Relaxed point defects in TaWN (P4/nmm)

Each is one defect in a periodic cell, named by the atoms that it adds and removes. Nearby atoms may have rearranged, and its site needn't be the most stable one. Unless it was free, the lattice is the bulk crystal's, which may come from another functional.

One interstitial H atom (HN16Ta16W16), relaxed in r2SCAN with the lattice free:
49
Lattice="-6.1492 -6.1513 0.0011 0 -6.1501 -7.9094 0 -24.6029 -15.8167" pbc="T T T"
W -3.83 -31.546 -20.558
W -0.748 -28.464 -20.56
W -5.371 -30.004 -18.966
W -2.291 -26.922 -18.968
Ta -3.83 -28.463 -17.13
Ta -3.83 -25.402 -17.11
Ta -0.754 -25.392 -17.116
Ta -0.753 -22.31 -17.117
N -5.369 -30.002 -16.773
N -5.371 -26.926 -16.774
N -2.29 -26.926 -16.774
N -2.29 -23.856 -16.761
N -3.83 -25.385 -14.844
N -3.83 -22.309 -14.824
N -0.759 -22.311 -14.846
N -0.755 -19.235 -14.842
Ta -5.373 -26.921 -14.51
Ta -5.373 -23.854 -14.484
Ta -2.288 -23.854 -14.484
Ta -2.287 -20.767 -14.484
W -3.83 -19.229 -12.654
W -0.763 -16.162 -12.651
W -3.83 -22.311 -12.643
W -0.753 -19.241 -12.646
W -5.37 -20.772 -11.059
W -2.299 -14.627 -11.05
W -5.379 -17.702 -11.043
W -2.282 -17.702 -11.043
H -3.83 -16.62 -10.947
Ta -3.83 -13.086 -9.211
Ta -0.757 -13.09 -9.208
Ta -0.758 -10.009 -9.208
Ta -3.83 -16.143 -9.108
N -5.37 -17.706 -8.852
N -2.291 -11.55 -8.866
N -5.374 -14.616 -8.85
N -2.286 -14.616 -8.85
N -3.83 -10.008 -6.97
N -3.83 -13.088 -6.938
N -0.752 -10.009 -6.937
N -0.756 -6.933 -6.934
Ta -5.373 -14.617 -6.575
Ta -5.372 -11.551 -6.603
Ta -2.289 -11.551 -6.603
Ta -2.287 -8.468 -6.603
W -3.83 -9.999 -4.823
W -0.758 -6.939 -4.737
W -5.362 -8.477 -3.141
W -2.29 -5.401 -3.15
